Relaxed structures: Fm-3m Pb(111) on P63/mmc Os(0001)

4 cells of Pb(111) on 7 of Os(0001), with [1-10] along [5-4-10]; the film is strained by +2.9% and +2.9% in the plane and −3.2% along its normal. The learned potential PET-MAD placed the film on the substrate, for up to three pairs of terminations. DFT then relaxed up to 6 Å on each side of the interface, with the rest of the substrate held and the rest of the film rigid, and the same atoms of each slab alone.

The interface (Os42Pb20), relaxed in r2SCAN+rVV10:
62
Lattice="-1.3642 7.0887 0 -5.4569 -4.7258 0 0 0 38.4" pbc="T T F"
Os -5.454 -3.148 6.991
Os -4.089 -0.785 6.991
Os -1.361 -0.785 6.991
Os -5.454 1.578 6.991
Os -2.725 1.578 6.991
Os -4.089 3.941 6.991
Os -1.361 3.941 6.991
Os -5.454 -1.574 9.078
Os -2.725 -1.574 9.078
Os -4.09 0.789 9.078
Os -1.361 0.789 9.078
Os -5.454 3.152 9.078
Os -2.726 3.152 9.078
Os -1.361 5.515 9.078
Os -5.456 -3.15 11.259
Os -4.092 -0.787 11.259
Os -1.364 -0.787 11.259
Os -5.456 1.576 11.259
Os -2.728 1.576 11.259
Os -4.092 3.938 11.259
Os -1.364 3.938 11.259
Os -5.455 -1.572 13.448
Os -2.731 3.154 13.448
Os -1.365 5.52 13.448
Os -2.729 -1.573 13.453
Os -4.095 0.793 13.453
Os -1.364 0.793 13.453
Os -5.457 3.155 13.454
Os -5.451 -3.143 15.592
Os -4.091 -0.783 15.589
Os -1.365 -0.783 15.589
Os -5.464 1.582 15.593
Os -2.728 1.575 15.588
Os -4.092 3.934 15.593
Os -1.364 3.942 15.569
Os -5.466 -1.56 17.664
Os -2.724 -1.571 17.686
Os -4.092 0.787 17.687
Os -1.367 0.792 17.686
Os -5.454 3.151 17.715
Os -2.711 3.156 17.662
Os -1.369 5.497 17.664
Pb -5.581 -2.671 20.19
Pb -2.718 0.009 20.17
Pb -5.791 1.228 20.192
Pb -3.565 3.842 20.195
Pb -4.725 -0.317 23.227
Pb -1.954 2.095 23.235
Pb -5.378 3.238 23.194
Pb -2.659 5.587 23.232
Pb -3.352 -1.857 25.945
Pb -0.624 0.506 25.945
Pb -4.034 1.687 25.945
Pb -1.306 4.05 25.945
Pb -5.399 -2.254 28.792
Pb -2.671 0.109 28.792
Pb -6.081 1.291 28.792
Pb -3.353 3.653 28.792
Pb -4.71 -0.286 31.449
Pb -1.982 2.076 31.449
Pb -5.393 3.258 31.449
Pb -2.664 5.621 31.449

The strained slab of Fm-3m Pb(111) alone (Pb20), relaxed in r2SCAN+rVV10:
20
Lattice="-1.3642 7.0887 0 -5.4569 -4.7258 0 0 0 24" pbc="T T F"
Pb -5.395 -2.361 6.651
Pb -2.673 -0.017 6.653
Pb -6.095 1.173 6.651
Pb -3.358 3.554 6.654
Pb -4.718 -0.385 9.212
Pb -1.99 1.972 9.205
Pb -5.401 3.15 9.21
Pb -2.669 5.519 9.216
Pb -3.321 -1.869 11.991
Pb -0.593 0.493 11.991
Pb -4.003 1.675 11.991
Pb -1.275 4.038 11.991
Pb -5.368 -2.266 14.838
Pb -2.639 0.097 14.838
Pb -6.05 1.278 14.838
Pb -3.321 3.641 14.838
Pb -4.679 -0.299 17.495
Pb -1.951 2.064 17.495
Pb -5.361 3.246 17.495
Pb -2.633 5.609 17.495
